Relaxed point defects in BaLu2Te4 (Pnma)

Each is one defect in a periodic cell, named by the atoms that it adds and removes. Nearby atoms may have rearranged, and its site needn't be the most stable one. Unless it was free, the lattice is the bulk crystal's, which may come from another functional.

One Te vacancy (Ba12Lu24Te47, charge +2), relaxed in r2SCAN+rVV10:
83
Lattice="0 -13.157 0 -13.5705 0 0 0 0 -15.9485" pbc="T T T"
Te -11.876 -9.862 -15.5
Te -11.871 -5.483 -15.5
Te -11.874 -1.105 -15.499
Te -7.994 -5.478 -14.791
Te -8 -9.847 -14.729
Te -7.995 -1.108 -14.728
Lu -1.104 -9.864 -14.399
Lu -1.094 -5.48 -14.399
Lu -1.102 -1.094 -14.4
Lu -5.951 -7.655 -14.287
Lu -5.948 -3.298 -14.291
Lu -6.01 -12.051 -14.185
Te -3.996 -5.479 -13.459
Te -4.028 -9.862 -13.443
Te -4.027 -1.092 -13.446
Ba -10.354 -12.063 -13.257
Ba -10.35 -7.661 -13.263
Ba -10.35 -3.307 -13.264
Te -0.363 -12.057 -12.499
Te -0.37 -7.678 -12.495
Te -0.373 -3.281 -12.497
Te -7.117 -7.529 -11.487
Te -7.121 -3.428 -11.49
Te -7.222 -12.059 -11.349
Ba -3.536 -12.06 -10.709
Ba -3.546 -7.682 -10.678
Ba -3.547 -3.28 -10.678
Te -10.8 -5.482 -10.462
Te -10.777 -9.879 -10.427
Te -10.781 -1.086 -10.431
Lu -12.796 -12.061 -9.729
Lu -7.867 -9.643 -9.749
Lu -12.795 -7.662 -9.728
Lu -12.798 -3.305 -9.731
Lu -7.874 -1.317 -9.749
Lu -7.923 -5.479 -9.448
Te -1.241 -5.481 -9.164
Te -1.233 -9.873 -9.143
Te -1.234 -1.087 -9.143
Te -5.216 -9.959 -8.418
Te -5.099 -5.482 -8.406
Te -5.222 -1.008 -8.421
Te -8.509 -7.739 -7.547
Te -8.51 -3.221 -7.544
Te -12.183 -12.063 -6.802
Te -12.322 -7.643 -6.78
Te -12.322 -3.324 -6.783
Lu -5.694 -7.688 -6.437
Lu -5.692 -3.277 -6.435
Lu -5.368 -12.064 -6.312
Lu -0.696 -9.829 -6.223
Lu -0.809 -5.482 -6.218
Lu -0.696 -1.136 -6.224
Te -2.779 -7.711 -5.509
Te -2.777 -3.252 -5.507
Te -2.62 -12.06 -5.418
Ba -10.012 -5.483 -5.242
Ba -10.079 -9.817 -5.147
Ba -10.08 -1.149 -5.14
Te -6.509 -9.945 -4.597
Te -6.431 -5.483 -4.563
Te -6.513 -1.025 -4.597
Te -13.2 -9.866 -3.42
Te -13.207 -5.483 -3.445
Te -13.207 -1.106 -3.418
Ba -3.219 -9.859 -2.681
Ba -3.206 -5.481 -2.73
Ba -3.218 -1.101 -2.68
Te -9.578 -12.061 -2.465
Te -9.567 -7.677 -2.458
Te -9.562 -3.293 -2.457
Lu -7.576 -5.491 -1.772
Lu -7.579 -9.889 -1.725
Lu -7.578 -1.083 -1.726
Lu -12.489 -12.064 -1.505
Lu -12.489 -7.662 -1.521
Lu -12.488 -3.305 -1.521
Te -5.561 -7.686 -1.278
Te -5.562 -3.285 -1.282
Te -5.56 -12.063 -1.184
Te -1.715 -12.059 -0.425
Te -1.714 -7.67 -0.426
Te -1.712 -3.292 -0.427

One Ba vacancy (Ba11Lu24Te48, charge -2), relaxed in r2SCAN+rVV10:
83
Lattice="0 -13.157 0 -13.5705 0 0 0 0 -15.9485" pbc="T T T"
Te -11.865 -9.9 -15.508
Te -11.86 -5.481 -15.476
Te -11.864 -1.064 -15.51
Te -8.035 -9.883 -14.762
Te -8.033 -1.063 -14.756
Te -8.045 -5.478 -14.74
Lu -1.082 -9.886 -14.419
Lu -1.102 -5.479 -14.407
Lu -1.08 -1.072 -14.42
Lu -6.069 -12.045 -14.181
Lu -6.04 -7.697 -14.227
Lu -6.044 -3.251 -14.227
Te -4.021 -9.854 -13.487
Te -4.032 -5.477 -13.474
Te -4.023 -1.097 -13.492
Ba -10.353 -7.827 -13.218
Ba -10.352 -3.135 -13.222
Te -0.441 -12.058 -12.514
Te -0.386 -7.678 -12.507
Te -0.39 -3.277 -12.506
Te -7.113 -12.056 -11.393
Te -7.154 -7.672 -11.414
Te -7.158 -3.283 -11.416
Ba -3.556 -12.058 -10.715
Ba -3.549 -7.678 -10.706
Ba -3.547 -3.278 -10.708
Te -10.805 -5.479 -10.497
Te -10.797 -9.853 -10.387
Te -10.794 -1.11 -10.385
Lu -12.737 -12.061 -9.825
Lu -12.773 -7.691 -9.728
Lu -12.774 -3.27 -9.726
Lu -7.895 -9.883 -9.534
Lu -7.904 -5.477 -9.523
Lu -7.893 -1.071 -9.534
Te -1.225 -9.869 -9.174
Te -1.227 -5.479 -9.163
Te -1.227 -1.086 -9.174
Te -5.083 -9.86 -8.408
Te -5.087 -5.479 -8.43
Te -5.081 -1.102 -8.408
Te -8.476 -12.056 -7.511
Te -8.483 -7.668 -7.525
Te -8.481 -3.289 -7.524
Te -12.348 -12.06 -6.818
Te -12.349 -7.665 -6.771
Te -12.349 -3.298 -6.769
Lu -5.682 -12.06 -6.433
Lu -5.689 -7.67 -6.44
Lu -5.687 -3.289 -6.439
Lu -0.774 -9.874 -6.233
Lu -0.781 -5.48 -6.212
Lu -0.775 -1.087 -6.233
Te -2.77 -12.057 -5.483
Te -2.774 -7.674 -5.488
Te -2.772 -3.282 -5.487
Ba -10.031 -9.868 -5.27
Ba -10.021 -5.482 -5.258
Ba -10.029 -1.092 -5.269
Te -6.406 -9.862 -4.529
Te -6.405 -5.479 -4.526
Te -6.409 -1.099 -4.527
Te -13.198 -9.871 -3.451
Te -13.195 -5.483 -3.421
Te -13.204 -1.094 -3.45
Ba -3.228 -9.861 -2.712
Ba -3.216 -5.477 -2.717
Ba -3.228 -1.094 -2.712
Te -9.547 -12.06 -2.517
Te -9.555 -7.677 -2.501
Te -9.554 -3.29 -2.502
Lu -7.568 -9.877 -1.72
Lu -7.578 -5.486 -1.734
Lu -7.571 -1.097 -1.717
Lu -12.455 -12.059 -1.508
Lu -12.467 -7.702 -1.495
Lu -12.468 -3.261 -1.498
Te -5.547 -12.063 -1.198
Te -5.55 -7.66 -1.224
Te -5.552 -3.305 -1.223
Te -1.711 -12.058 -0.471
Te -1.711 -7.666 -0.444
Te -1.71 -3.293 -0.446

One Lu vacancy (Ba12Lu23Te48, charge -3), relaxed in r2SCAN+rVV10:
83
Lattice="0 -13.157 0 -13.5705 0 0 0 0 -15.9485" pbc="T T T"
Te -11.862 -9.881 -15.504
Te -11.863 -5.481 -15.511
Te -11.861 -1.087 -15.501
Te -8.002 -5.477 -14.759
Te -8.032 -9.878 -14.742
Te -8.03 -1.076 -14.74
Lu -1.088 -9.94 -14.379
Lu -1.097 -5.479 -14.423
Lu -1.088 -1.021 -14.382
Lu -6.01 -12.051 -14.163
Lu -5.999 -7.684 -14.187
Lu -5.999 -3.263 -14.182
Te -4.016 -9.866 -13.456
Te -4.009 -5.477 -13.483
Te -4.015 -1.085 -13.453
Ba -10.329 -7.677 -13.193
Ba -10.328 -3.291 -13.192
Ba -10.45 -12.065 -13.044
Te -0.397 -12.06 -12.493
Te -0.371 -7.67 -12.545
Te -0.373 -3.288 -12.544
Te -7.128 -12.06 -11.397
Te -7.1 -7.644 -11.409
Te -7.106 -3.322 -11.409
Ba -3.509 -7.674 -10.652
Ba -3.506 -3.287 -10.654
Ba -3.4 -12.062 -10.635
Te -10.761 -9.796 -10.486
Te -10.81 -5.484 -10.451
Te -10.756 -1.171 -10.485
Lu -12.791 -7.763 -9.739
Lu -12.79 -3.203 -9.737
Lu -7.962 -9.848 -9.55
Lu -7.919 -5.485 -9.507
Lu -7.96 -1.115 -9.548
Te -1.246 -9.812 -9.175
Te -1.187 -5.479 -9.19
Te -1.246 -1.151 -9.175
Te -5.119 -9.868 -8.429
Te -5.088 -5.482 -8.404
Te -5.117 -1.101 -8.429
Te -8.499 -12.06 -7.546
Te -8.477 -7.67 -7.502
Te -8.477 -3.297 -7.505
Te -12.34 -12.063 -6.804
Te -12.341 -7.663 -6.775
Te -12.34 -3.303 -6.773
Lu -5.703 -12.064 -6.471
Lu -5.665 -7.693 -6.437
Lu -5.667 -3.273 -6.437
Lu -0.741 -9.933 -6.315
Lu -0.743 -1.032 -6.317
Lu -0.786 -5.482 -6.249
Te -2.795 -12.059 -5.495
Te -2.757 -7.679 -5.468
Te -2.759 -3.284 -5.469
Ba -10.085 -9.901 -5.296
Ba -10.031 -5.484 -5.267
Ba -10.082 -1.066 -5.295
Te -6.426 -9.88 -4.53
Te -6.405 -5.482 -4.528
Te -6.432 -1.089 -4.53
Te -13.217 -9.854 -3.432
Te -13.197 -5.483 -3.432
Te -13.224 -1.117 -3.432
Ba -3.225 -9.864 -2.742
Ba -3.215 -5.48 -2.712
Ba -3.224 -1.096 -2.742
Te -9.559 -12.066 -2.491
Te -9.56 -7.686 -2.495
Te -9.56 -3.291 -2.493
Lu -7.572 -5.494 -1.761
Lu -7.574 -9.882 -1.746
Lu -7.576 -1.101 -1.743
Lu -12.481 -12.064 -1.55
Lu -12.486 -7.692 -1.525
Lu -12.487 -3.273 -1.526
Te -5.563 -12.066 -1.183
Te -5.561 -7.684 -1.2
Te -5.564 -3.292 -1.197
Te -1.718 -12.059 -0.501
Te -1.709 -7.69 -0.443
Te -1.709 -3.272 -0.444

One Lu vacancy (Ba12Lu23Te48, charge -2, atomic moments summing to 0.6 μB), relaxed in r2SCAN+rVV10:
83
Lattice="0 -13.157 0 -13.5705 0 0 0 0 -15.9485" pbc="T T T"
Te -11.864 -9.879 -15.498
Te -11.865 -5.48 -15.517
Te -11.863 -1.085 -15.498
Te -8.003 -5.477 -14.759
Te -8.033 -9.876 -14.739
Te -8.029 -1.077 -14.736
Lu -1.094 -9.933 -14.379
Lu -1.099 -5.477 -14.426
Lu -1.091 -1.024 -14.376
Lu -6.013 -12.051 -14.171
Lu -6.002 -7.685 -14.192
Lu -6.002 -3.267 -14.186
Te -4.017 -9.867 -13.459
Te -4.009 -5.48 -13.49
Te -4.017 -1.088 -13.461
Ba -10.328 -7.673 -13.197
Ba -10.325 -3.287 -13.19
Ba -10.435 -12.062 -13.046
Te -0.386 -12.052 -12.482
Te -0.366 -7.666 -12.54
Te -0.372 -3.29 -12.538
Te -7.123 -12.055 -11.397
Te -7.1 -7.647 -11.409
Te -7.104 -3.32 -11.409
Ba -3.426 -12.069 -10.655
Ba -3.519 -7.672 -10.671
Ba -3.516 -3.289 -10.669
Te -10.768 -9.796 -10.47
Te -10.761 -1.158 -10.473
Te -10.804 -5.482 -10.448
Lu -12.775 -7.745 -9.733
Lu -12.775 -3.214 -9.732
Lu -7.955 -9.844 -9.554
Lu -7.956 -1.117 -9.556
Lu -7.907 -5.482 -9.509
Te -1.242 -9.832 -9.193
Te -1.191 -5.479 -9.191
Te -1.237 -1.143 -9.186
Te -5.102 -9.871 -8.429
Te -5.083 -5.485 -8.405
Te -5.11 -1.1 -8.429
Te -8.505 -12.055 -7.555
Te -8.477 -7.67 -7.513
Te -8.481 -3.296 -7.515
Te -12.369 -12.071 -6.766
Te -12.339 -7.669 -6.766
Te -12.336 -3.302 -6.762
Lu -5.704 -12.068 -6.466
Lu -5.672 -7.689 -6.435
Lu -5.675 -3.275 -6.44
Lu -0.774 -9.902 -6.312
Lu -0.783 -1.07 -6.319
Lu -0.786 -5.478 -6.249
Te -2.793 -12.063 -5.503
Te -2.765 -7.674 -5.476
Te -2.771 -3.301 -5.469
Ba -10.06 -9.891 -5.288
Ba -10.023 -5.486 -5.26
Ba -10.053 -1.078 -5.285
Te -6.427 -9.883 -4.533
Te -6.403 -5.482 -4.531
Te -6.431 -1.088 -4.531
Te -13.216 -9.87 -3.443
Te -13.2 -5.482 -3.432
Te -13.221 -1.097 -3.444
Ba -3.234 -9.866 -2.741
Ba -3.219 -5.482 -2.707
Ba -3.232 -1.097 -2.741
Te -9.558 -12.065 -2.49
Te -9.561 -7.687 -2.488
Te -9.558 -3.289 -2.487
Lu -7.567 -5.492 -1.757
Lu -7.57 -9.88 -1.74
Lu -7.571 -1.099 -1.735
Lu -12.475 -12.063 -1.537
Lu -12.484 -7.693 -1.529
Lu -12.483 -3.272 -1.529
Te -5.56 -12.066 -1.185
Te -5.557 -7.684 -1.198
Te -5.561 -3.293 -1.196
Te -1.717 -12.059 -0.495
Te -1.708 -7.696 -0.445
Te -1.706 -3.264 -0.447

One interstitial Te atom (Ba12Lu24Te49, charge -2), relaxed in r2SCAN+rVV10:
85
Lattice="0 -13.157 0 -13.5705 0 0 0 0 -15.9485" pbc="T T T"
Te -11.791 -1.102 -15.676
Te -11.901 -9.838 -15.569
Te -11.895 -5.514 -15.57
Te -7.995 -9.852 -14.811
Te -7.995 -5.488 -14.805
Te -7.998 -1.095 -14.792
Lu -1.172 -9.804 -14.529
Lu -1.166 -5.537 -14.534
Lu -5.986 -12.078 -14.197
Lu -6.016 -7.666 -14.244
Lu -5.982 -3.261 -14.195
Lu -0.814 -1.092 -14.118
Te -4.073 -9.839 -13.514
Te -4.068 -5.501 -13.521
Te -3.959 -1.093 -13.48
Ba -10.294 -11.969 -13.416
Ba -10.294 -3.385 -13.409
Ba -10.345 -7.675 -13.26
Te -0.355 -7.67 -12.591
Te -0.663 -11.722 -12.483
Te -0.661 -3.624 -12.483
Te -12.087 -1.093 -11.932
Te -7.219 -12.109 -11.427
Te -7.149 -7.673 -11.447
Te -7.223 -3.238 -11.426
Ba -3.608 -12.043 -10.69
Ba -3.497 -7.67 -10.734
Ba -3.607 -3.303 -10.694
Te -10.796 -9.899 -10.525
Te -10.793 -5.453 -10.52
Lu -12.736 -12.205 -9.822
Lu -12.795 -7.673 -9.788
Lu -12.739 -3.145 -9.819
Lu -7.891 -9.863 -9.548
Lu -7.892 -5.483 -9.544
Lu -7.857 -1.095 -9.386
Te -1.201 -9.874 -9.2
Te -1.204 -5.471 -9.201
Te -1.328 -1.096 -9.162
Te -10.688 -1.098 -8.97
Te -5.067 -5.504 -8.453
Te -5.067 -9.841 -8.449
Te -5.052 -1.099 -8.375
Te -8.489 -7.674 -7.551
Te -8.359 -11.927 -7.452
Te -8.359 -3.421 -7.448
Te -12.426 -11.972 -6.767
Te -12.348 -7.677 -6.83
Te -12.424 -3.38 -6.764
Lu -5.684 -7.671 -6.469
Lu -5.613 -12.038 -6.42
Lu -5.613 -3.314 -6.418
Lu -0.826 -9.83 -6.268
Lu -0.826 -5.521 -6.27
Lu -0.768 -1.097 -6.264
Te -2.745 -12.059 -5.463
Te -2.744 -3.291 -5.466
Te -2.808 -7.674 -5.447
Ba -10.046 -1.096 -5.43
Ba -10.056 -9.861 -5.289
Ba -10.053 -5.494 -5.288
Te -6.389 -1.097 -4.55
Te -6.385 -9.848 -4.543
Te -6.385 -5.502 -4.537
Te -13.22 -9.855 -3.478
Te -13.228 -5.505 -3.476
Te -13.206 -1.101 -3.495
Ba -3.23 -9.909 -2.714
Ba -3.227 -5.436 -2.712
Ba -3.2 -1.094 -2.696
Te -9.562 -12.063 -2.544
Te -9.552 -7.68 -2.519
Te -9.562 -3.297 -2.547
Lu -7.562 -9.887 -1.802
Lu -7.567 -5.479 -1.795
Lu -7.584 -1.107 -1.807
Lu -12.514 -12.057 -1.594
Lu -12.473 -7.677 -1.605
Lu -12.514 -3.302 -1.597
Te -5.563 -12.076 -1.209
Te -5.559 -7.677 -1.238
Te -5.564 -3.284 -1.208
Te -1.741 -7.674 -0.574
Te -1.682 -12.126 -0.407
Te -1.681 -3.22 -0.411

One interstitial Te atom (Ba12Lu24Te49, charge -1, atomic moments summing to 0.5 μB), loosely relaxed in r2SCAN+rVV10:
85
Lattice="0 -13.157 0 -13.5705 0 0 0 0 -15.9485" pbc="T T T"
Te -11.91 -9.834 -15.568
Te -11.908 -5.517 -15.567
Te -11.862 -1.1 -15.614
Te -7.997 -9.841 -14.799
Te -7.997 -5.502 -14.798
Te -8.011 -1.093 -14.793
Lu -1.167 -9.817 -14.509
Lu -1.165 -5.528 -14.51
Lu -1.012 -1.092 -14.315
Lu -6 -12.061 -14.209
Lu -6.005 -7.667 -14.236
Lu -6 -3.275 -14.209
Te -4.061 -9.843 -13.495
Te -4.061 -5.494 -13.501
Te -4.01 -1.092 -13.485
Ba -10.296 -11.955 -13.444
Ba -10.295 -3.4 -13.439
Ba -10.349 -7.675 -13.258
Te -0.371 -7.672 -12.579
Te -0.611 -11.857 -12.534
Te -0.61 -3.485 -12.537
Te -11.868 -1.096 -11.751
Te -7.214 -12.102 -11.43
Te -7.154 -7.673 -11.442
Te -7.221 -3.245 -11.432
Ba -3.589 -12.047 -10.7
Ba -3.516 -7.671 -10.713
Ba -3.588 -3.297 -10.702
Te -10.797 -9.906 -10.527
Te -10.794 -5.445 -10.526
Lu -12.748 -12.162 -9.79
Lu -12.789 -7.673 -9.783
Lu -12.751 -3.188 -9.789
Lu -7.89 -9.865 -9.541
Lu -7.891 -5.48 -9.538
Lu -7.772 -1.094 -9.407
Te -1.201 -9.879 -9.211
Te -1.204 -5.466 -9.213
Te -1.293 -1.095 -9.159
Te -10.66 -1.099 -9.044
Te -5.073 -9.856 -8.444
Te -5.073 -5.491 -8.447
Te -5.014 -1.098 -8.356
Te -8.494 -7.674 -7.555
Te -8.368 -11.965 -7.456
Te -8.367 -3.383 -7.451
Te -12.412 -11.988 -6.756
Te -12.345 -7.677 -6.832
Te -12.41 -3.366 -6.754
Lu -5.687 -7.673 -6.473
Lu -5.616 -12.036 -6.407
Lu -5.616 -3.318 -6.406
Lu -0.817 -9.835 -6.27
Lu -0.817 -5.517 -6.274
Lu -0.771 -1.098 -6.247
Te -2.742 -12.056 -5.467
Te -2.804 -7.674 -5.479
Te -2.741 -3.295 -5.469
Ba -10.039 -1.098 -5.359
Ba -10.047 -9.861 -5.284
Ba -10.044 -5.493 -5.282
Te -6.397 -9.844 -4.541
Te -6.398 -5.508 -4.539
Te -6.395 -1.099 -4.548
Te -13.22 -9.86 -3.482
Te -13.228 -5.498 -3.481
Te -13.208 -1.101 -3.476
Ba -3.24 -9.887 -2.737
Ba -3.238 -5.458 -2.735
Ba -3.222 -1.095 -2.718
Te -9.567 -12.06 -2.52
Te -9.561 -7.681 -2.51
Te -9.567 -3.297 -2.519
Lu -7.566 -9.878 -1.791
Lu -7.569 -5.488 -1.788
Lu -7.579 -1.104 -1.797
Lu -12.508 -12.053 -1.591
Lu -12.485 -7.676 -1.611
Lu -12.508 -3.305 -1.593
Te -5.568 -12.068 -1.213
Te -5.558 -7.678 -1.233
Te -5.57 -3.29 -1.213
Te -1.744 -7.673 -0.551
Te -1.709 -12.089 -0.459
Te -1.709 -3.258 -0.459

One interstitial Ba atom (Ba13Lu24Te48, charge +2), relaxed in r2SCAN+rVV10:
85
Lattice="0 -13.157 0 -13.5705 0 0 0 0 -15.9485" pbc="T T T"
Te -11.877 -9.846 -15.527
Te -11.738 -5.458 -15.532
Te -11.878 -1.081 -15.522
Te -8.075 -9.906 -14.755
Te -8.075 -1.016 -14.757
Te -7.85 -5.455 -14.748
Lu -1.087 -9.883 -14.405
Lu -1.089 -1.049 -14.406
Lu -5.993 -12.038 -14.184
Lu -0.821 -5.46 -14.24
Lu -6.117 -7.839 -14.045
Lu -6.109 -3.072 -14.042
Te -4.002 -9.848 -13.436
Te -3.997 -1.067 -13.433
Ba -10.395 -12.043 -13.215
Ba -10.312 -7.663 -13.22
Ba -10.312 -3.267 -13.22
Te -3.986 -5.46 -12.936
Te -0.371 -12.042 -12.5
Te -0.326 -7.732 -12.474
Te -0.326 -3.191 -12.469
Te -7.156 -12.041 -11.418
Te -7.184 -3.253 -11.351
Te -7.173 -7.669 -11.346
Ba -3.547 -12.039 -10.651
Te -10.779 -9.853 -10.461
Ba -3.519 -7.735 -10.511
Te -10.791 -5.461 -10.474
Ba -3.519 -3.192 -10.504
Te -10.778 -1.075 -10.462
Lu -12.746 -12.041 -9.716
Lu -12.739 -7.672 -9.698
Lu -12.741 -3.254 -9.693
Lu -7.893 -9.89 -9.486
Lu -7.913 -5.46 -9.469
Lu -7.893 -1.035 -9.483
Te -1.182 -9.878 -9.166
Te -1.185 -5.465 -9.229
Te -1.185 -1.044 -9.166
Te -5.102 -9.884 -8.385
Te -5.109 -5.467 -8.4
Te -5.103 -1.041 -8.378
Te -8.498 -12.042 -7.495
Te -8.513 -7.668 -7.53
Te -8.515 -3.256 -7.527
Te -12.313 -12.044 -6.771
Te -12.332 -7.682 -6.766
Te -12.333 -3.247 -6.76
Lu -5.734 -7.674 -6.451
Lu -5.732 -3.258 -6.451
Lu -5.702 -12.039 -6.392
Lu -0.714 -5.464 -6.331
Lu -0.761 -9.894 -6.232
Lu -0.765 -1.033 -6.233
Te -2.762 -7.7 -5.667
Te -2.761 -3.225 -5.673
Te -2.777 -12.039 -5.476
Ba -10.037 -9.845 -5.282
Ba -10.028 -5.466 -5.299
Ba -10.032 -1.082 -5.279
Te -6.441 -9.843 -4.517
Te -6.415 -5.463 -4.528
Te -6.451 -1.083 -4.523
Te -13.191 -5.459 -3.484
Te -13.234 -9.835 -3.433
Te -13.239 -1.089 -3.438
Ba -3.143 -5.457 -3.248
Ba -3.24 -9.835 -2.745
Ba -3.233 -1.089 -2.744
Te -9.674 -12.042 -2.536
Te -9.557 -7.665 -2.526
Te -9.555 -3.265 -2.525
Lu -7.674 -9.964 -1.78
Lu -7.649 -5.465 -1.792
Lu -7.677 -0.966 -1.781
Lu -12.416 -7.654 -1.58
Lu -12.416 -3.262 -1.582
Lu -12.554 -12.042 -1.531
Te -5.582 -12.043 -1.2
Te -5.698 -7.832 -1.241
Te -5.699 -3.091 -1.239
Te -1.769 -12.042 -0.438
Te -1.614 -7.616 -0.438
Te -1.615 -3.308 -0.444
Ba -4.034 -5.463 -0.019

One interstitial Lu atom (Ba12Lu25Te48, charge +3), relaxed in r2SCAN+rVV10:
85
Lattice="0 -13.157 0 -13.5705 0 0 0 0 -15.9485" pbc="T T T"
Lu -9.677 -3.29 -15.909
Te -11.809 -9.87 -15.492
Te -11.833 -5.335 -15.514
Te -11.832 -1.247 -15.517
Te -8.037 -5.437 -14.783
Te -8.038 -1.14 -14.784
Te -8.022 -9.864 -14.749
Lu -1.04 -9.865 -14.413
Lu -1.122 -5.462 -14.362
Lu -1.12 -1.116 -14.364
Lu -5.972 -11.988 -14.176
Lu -5.97 -7.735 -14.171
Lu -5.915 -3.282 -14.193
Te -3.975 -9.865 -13.484
Te -4.021 -5.496 -13.462
Te -4.018 -1.077 -13.462
Ba -10.357 -12.086 -13.182
Ba -10.354 -7.654 -13.183
Ba -10.398 -3.3 -12.648
Te -0.336 -12.08 -12.518
Te -0.332 -7.651 -12.516
Te -0.369 -3.288 -12.451
Te -7.164 -12.092 -11.45
Te -7.163 -7.644 -11.446
Te -7.129 -3.291 -11.417
Ba -3.555 -12.06 -10.688
Ba -3.552 -7.676 -10.687
Ba -3.546 -3.289 -10.665
Te -10.813 -9.869 -10.466
Te -10.815 -1.048 -10.259
Te -10.814 -5.535 -10.246
Lu -12.826 -12.025 -9.69
Lu -12.828 -7.713 -9.69
Lu -7.887 -9.868 -9.553
Lu -12.854 -3.288 -9.589
Lu -7.843 -5.488 -9.479
Lu -7.845 -1.092 -9.482
Te -1.274 -9.869 -9.166
Te -1.25 -5.498 -9.172
Te -1.253 -1.077 -9.174
Te -5.09 -9.87 -8.454
Te -5.054 -5.498 -8.421
Te -5.056 -1.085 -8.421
Te -8.472 -12.031 -7.555
Te -8.472 -7.707 -7.556
Te -8.46 -3.289 -7.522
Te -12.373 -12.039 -6.763
Te -12.372 -7.705 -6.764
Te -12.376 -3.29 -6.69
Lu -5.678 -12.031 -6.458
Lu -5.678 -7.708 -6.459
Lu -5.639 -3.293 -6.481
Lu -0.811 -9.871 -6.221
Lu -0.821 -5.509 -6.243
Lu -0.828 -1.073 -6.245
Te -2.789 -12.049 -5.467
Te -2.788 -7.686 -5.47
Te -2.762 -3.292 -5.466
Ba -10.032 -5.552 -5.39
Ba -10.03 -1.03 -5.386
Ba -10.006 -9.869 -5.287
Te -6.411 -5.48 -4.593
Te -6.412 -1.103 -4.594
Te -6.384 -9.869 -4.515
Te -13.199 -5.563 -3.464
Te -13.206 -1.024 -3.467
Te -13.168 -9.872 -3.428
Ba -3.164 -9.866 -2.698
Ba -3.231 -5.493 -2.735
Te -9.558 -3.293 -2.724
Ba -3.235 -1.086 -2.734
Te -9.538 -12.076 -2.511
Te -9.534 -7.669 -2.507
Lu -7.433 -5.63 -1.883
Lu -7.433 -0.953 -1.884
Lu -7.567 -9.879 -1.762
Lu -12.76 -3.291 -1.701
Lu -12.428 -12.031 -1.547
Lu -12.425 -7.71 -1.545
Te -5.5 -12.029 -1.163
Te -5.504 -7.714 -1.16
Te -5.621 -3.286 -1.228
Te -1.63 -12.098 -0.419
Te -1.63 -7.635 -0.42
Te -1.81 -3.289 -0.406

One interstitial Lu atom (Ba12Lu25Te48, charge +2, atomic moments summing to 0.5 μB), loosely relaxed in r2SCAN+rVV10:
85
Lattice="0 -13.157 0 -13.5705 0 0 0 0 -15.9485" pbc="T T T"
Lu -9.748 -3.283 -15.913
Te -11.827 -9.87 -15.493
Te -11.844 -5.399 -15.497
Te -11.847 -1.186 -15.486
Te -8.024 -9.864 -14.751
Te -8.049 -5.451 -14.804
Te -8.047 -1.116 -14.807
Lu -1.057 -9.865 -14.409
Lu -1.119 -5.46 -14.375
Lu -1.122 -1.119 -14.371
Lu -5.992 -12.015 -14.2
Lu -5.995 -7.702 -14.197
Lu -5.981 -3.278 -14.202
Te -3.999 -9.862 -13.501
Te -4.026 -5.483 -13.481
Te -4.026 -1.09 -13.472
Ba -10.353 -12.079 -13.206
Ba -10.358 -7.67 -13.204
Ba -10.371 -3.299 -12.675
Te -0.358 -12.077 -12.507
Te -0.359 -7.651 -12.501
Te -0.36 -3.288 -12.456
Te -7.172 -12.092 -11.455
Te -7.172 -7.646 -11.452
Te -7.131 -3.29 -11.407
Ba -3.56 -12.062 -10.709
Ba -3.554 -7.675 -10.71
Ba -3.549 -3.29 -10.691
Te -10.817 -9.874 -10.468
Te -10.809 -5.535 -10.263
Te -10.815 -1.051 -10.275
Lu -12.836 -12.03 -9.692
Lu -12.832 -7.712 -9.689
Lu -7.887 -9.87 -9.557
Lu -12.85 -3.292 -9.606
Lu -7.839 -5.495 -9.48
Lu -7.843 -1.087 -9.483
Te -1.276 -9.869 -9.159
Te -1.248 -5.498 -9.162
Te -1.252 -1.084 -9.16
Te -5.089 -9.871 -8.452
Te -5.057 -5.497 -8.419
Te -5.059 -1.091 -8.42
Te -8.47 -12.032 -7.55
Te -8.472 -7.707 -7.55
Te -8.461 -3.29 -7.523
Te -12.363 -12.044 -6.766
Te -12.363 -7.703 -6.762
Te -12.367 -3.292 -6.705
Lu -5.67 -12.031 -6.453
Lu -5.676 -7.709 -6.454
Lu -5.643 -3.294 -6.464
Lu -0.795 -9.874 -6.211
Lu -0.808 -5.508 -6.224
Lu -0.811 -1.075 -6.222
Te -2.78 -12.049 -5.462
Te -2.782 -7.692 -5.471
Te -2.759 -3.29 -5.463
Ba -10.029 -5.54 -5.359
Ba -10.032 -1.043 -5.359
Ba -10.004 -9.869 -5.266
Te -6.387 -5.497 -4.587
Te -6.388 -1.09 -4.591
Te -6.39 -9.872 -4.515
Te -13.201 -5.552 -3.456
Te -13.199 -1.037 -3.452
Te -13.162 -9.872 -3.428
Te -9.49 -3.29 -2.757
Ba -3.166 -9.862 -2.69
Ba -3.208 -5.486 -2.721
Ba -3.21 -1.09 -2.718
Te -9.537 -12.065 -2.499
Te -9.536 -7.672 -2.497
Lu -7.454 -5.595 -1.88
Lu -7.449 -0.976 -1.882
Lu -7.56 -9.87 -1.751
Lu -12.663 -3.294 -1.654
Lu -12.433 -12.04 -1.535
Lu -12.432 -7.7 -1.533
Te -5.503 -12.035 -1.183
Te -5.506 -7.697 -1.183
Te -5.601 -3.288 -1.218
Te -1.645 -12.089 -0.416
Te -1.642 -7.648 -0.42
Te -1.767 -3.288 -0.411
